Relaxed point defects in CoIr4 (I4/m)

Each is one defect in a periodic cell, named by the atoms that it adds and removes. Nearby atoms may have rearranged, and its site needn't be the most stable one. Unless it was free, the lattice is the bulk crystal's, which may come from another functional.

One Co vacancy (Co19Ir80, net moment 2.5 μB), relaxed in r2SCAN:
99
Lattice="5.9899 5.99 0 -2.995 -2.995 9.5028 5.9975 -17.9775 19.0056" pbc="T T T"
Ir 1.777 0.613 1.891
Ir 2.376 -1.203 3.805
Co -0.004 -0.002 3.787
Ir 3.6 1.2 3.793
Ir 4.777 3.607 3.799
Ir 1.784 -5.368 5.696
Co 3.001 -2.994 5.702
Ir 0.605 -1.795 5.709
Ir 4.202 -0.606 5.712
Ir 1.782 0.612 5.704
Ir 5.371 1.792 5.697
Co 2.991 2.993 5.715
Ir 3.618 -4.787 7.602
Ir 1.208 -3.608 7.6
Ir -1.218 -2.382 7.612
Ir 4.78 -2.376 7.603
Ir 2.38 -1.202 7.602
Ir 8.366 -1.203 7.601
Co 5.998 0.004 7.599
Ir 3.611 1.213 7.621
Ir 4.2 -6.608 9.503
Ir 1.774 -5.366 9.503
Ir -0.639 -4.181 9.503
Ir 5.372 -4.2 9.503
Co 2.999 -2.993 9.503
Co 8.983 -3 9.503
Ir 0.608 -1.784 9.503
Ir 6.611 -1.79 9.503
Ir 4.201 -0.602 9.503
Ir 1.793 0.631 9.503
Ir 4.783 -8.377 11.402
Ir 2.376 -7.193 11.404
Co 0.009 -5.986 11.406
Co 5.989 -5.995 11.402
Ir -2.379 -4.777 11.385
Ir 3.618 -4.787 11.404
Ir 1.208 -3.608 11.406
Ir 7.206 -3.615 11.402
Ir 4.78 -2.376 11.402
Ir 2.38 -1.202 11.404
Ir 5.381 -10.192 13.303
Co 2.994 -8.99 13.303
Ir 0.624 -7.782 13.303
Ir 6.61 -7.79 13.302
Ir 4.21 -6.61 13.303
Ir 1.784 -5.368 13.31
Ir 7.779 -5.383 13.304
Ir 5.371 -4.2 13.303
Co 3.001 -2.994 13.304
Ir 4.202 -0.606 13.293
Ir 4.79 -14.373 15.217
Co 6.002 -11.986 15.206
Ir 3.615 -10.785 15.206
Ir 1.215 -9.605 15.205
Ir 7.21 -9.608 15.2
Ir 4.784 -8.378 15.204
Ir 2.376 -7.195 15.206
Ir 8.376 -7.197 15.205
Co 5.989 -5.995 15.205
Ir 3.619 -4.787 15.206
Ir 6.62 -13.781 17.106
Ir 4.212 -12.601 17.108
Ir 1.788 -11.372 17.106
Ir 7.785 -11.369 17.102
Ir 5.382 -10.193 17.106
Ir 11.366 -10.207 17.117
Co 2.994 -8.99 17.106
Co 8.992 -8.994 17.1
Ir 6.609 -7.791 17.104
Ir 4.211 -6.61 17.106
Ir 7.192 -15.626 19.006
Ir 4.79 -14.378 19.006
Ir 2.388 -13.188 19.006
Ir 8.376 -13.201 19.006
Co 6.007 -11.988 19.006
Ir 3.613 -10.784 19.006
Ir 9.633 -10.806 19.006
Ir 7.221 -9.609 19.006
Ir 4.791 -8.379 19.006
Ir 5.376 -16.197 20.894
Co 3.003 -14.984 20.911
Co 8.988 -14.984 20.913
Ir 0.619 -13.781 20.907
Ir 6.62 -13.781 20.905
Ir 4.212 -12.601 20.904
Ir 10.211 -12.604 20.893
Ir 7.785 -11.369 20.909
Ir 5.382 -10.193 20.906
Ir 3.628 -16.772 22.81
Ir 1.22 -15.598 22.811
Ir 7.211 -15.6 22.806
Ir 4.79 -14.373 22.794
Ir 8.382 -13.189 22.797
Co 6.002 -11.986 22.806
Ir 4.216 -18.595 24.708
Ir 5.387 -16.184 24.717
Ir 6.623 -13.777 24.704
Co 5.993 -17.979 26.601
Ir 7.217 -15.599 26.621

One Ir vacancy (Co20Ir79, net moment 0.4 μB), relaxed in r2SCAN:
99
Lattice="5.9899 5.99 0 -2.995 -2.995 9.5028 5.9975 -17.9775 19.0056" pbc="T T T"
Ir 1.769 0.624 1.895
Ir 2.376 -1.185 3.788
Ir 3.611 1.209 3.797
Ir 4.78 3.614 3.8
Ir 1.787 -5.371 5.701
Co 2.996 -2.98 5.691
Ir 0.616 -1.786 5.705
Ir 4.207 -0.606 5.698
Ir 1.785 0.619 5.703
Ir 5.371 1.81 5.715
Ir 3.618 -4.786 7.605
Ir 1.207 -3.599 7.605
Ir -1.226 -2.371 7.608
Ir 4.776 -2.375 7.601
Ir 2.375 -1.196 7.599
Ir 8.369 -1.205 7.604
Co 5.996 0.003 7.601
Ir 3.604 1.2 7.607
Ir 4.21 -6.609 9.503
Ir 1.778 -5.369 9.503
Ir -0.624 -4.171 9.503
Ir 5.37 -4.198 9.503
Co 2.975 -2.982 9.503
Ir 0.579 -1.785 9.503
Ir 6.61 -1.788 9.503
Ir 4.205 -0.609 9.503
Ir 1.768 0.613 9.503
Ir 4.783 -8.378 11.401
Ir 2.379 -7.195 11.401
Co 0.006 -5.987 11.404
Co 5.987 -5.993 11.402
Ir -2.386 -4.79 11.398
Ir 3.618 -4.786 11.401
Ir 1.207 -3.599 11.401
Ir 7.203 -3.615 11.402
Ir 4.776 -2.375 11.405
Ir 2.375 -1.196 11.407
Ir 5.386 -10.192 13.305
Co 2.995 -8.99 13.305
Ir 0.623 -7.782 13.302
Ir 6.613 -7.791 13.302
Ir -1.783 -6.596 13.308
Ir 4.21 -6.61 13.302
Ir 1.787 -5.371 13.304
Ir 7.78 -5.381 13.303
Ir 5.371 -4.198 13.305
Co 2.996 -2.98 13.315
Ir 4.797 -14.362 15.193
Co 6.011 -12.004 15.228
Ir 3.618 -10.786 15.206
Ir 1.215 -9.605 15.206
Ir 7.207 -9.599 15.205
Ir 4.785 -8.376 15.205
Ir 2.376 -7.193 15.203
Ir 8.381 -7.197 15.204
Co 5.99 -5.996 15.203
Ir 3.618 -4.787 15.206
Ir 5.405 -16.178 17.131
Ir 6.622 -13.797 17.129
Ir 4.22 -12.607 17.108
Ir 1.788 -11.373 17.107
Ir 7.788 -11.374 17.107
Ir 5.385 -10.196 17.106
Co 2.992 -8.988 17.106
Co 9.004 -8.987 17.098
Ir 6.61 -7.789 17.104
Ir 4.208 -6.61 17.107
Co 6.006 -17.947 19.006
Ir 4.788 -14.402 19.006
Ir 2.402 -13.199 19.006
Ir 8.36 -13.207 19.006
Co 0.012 -11.993 19.006
Co 6.007 -12.007 19.006
Ir 3.616 -10.786 19.006
Ir 9.622 -10.788 19.006
Ir 7.208 -9.608 19.006
Ir 4.788 -8.379 19.006
Ir 5.405 -16.178 20.88
Co 3.014 -14.977 20.913
Co 8.949 -14.992 20.853
Ir 0.62 -13.779 20.907
Ir 6.622 -13.797 20.882
Ir 4.22 -12.607 20.903
Ir 10.205 -12.606 20.909
Ir 7.788 -11.374 20.904
Ir 5.385 -10.196 20.905
Co 5.991 -17.981 22.803
Ir 3.635 -16.772 22.795
Ir 1.217 -15.589 22.806
Ir 7.206 -15.598 22.783
Ir 4.797 -14.362 22.818
Ir 8.379 -13.193 22.806
Co 6.011 -12.004 22.784
Ir 4.211 -18.593 24.731
Ir 5.384 -16.188 24.708
Co 8.986 -14.986 24.711
Ir 6.63 -13.777 24.719
Ir 7.21 -15.601 26.605
Co 5.954 -17.987 26.661
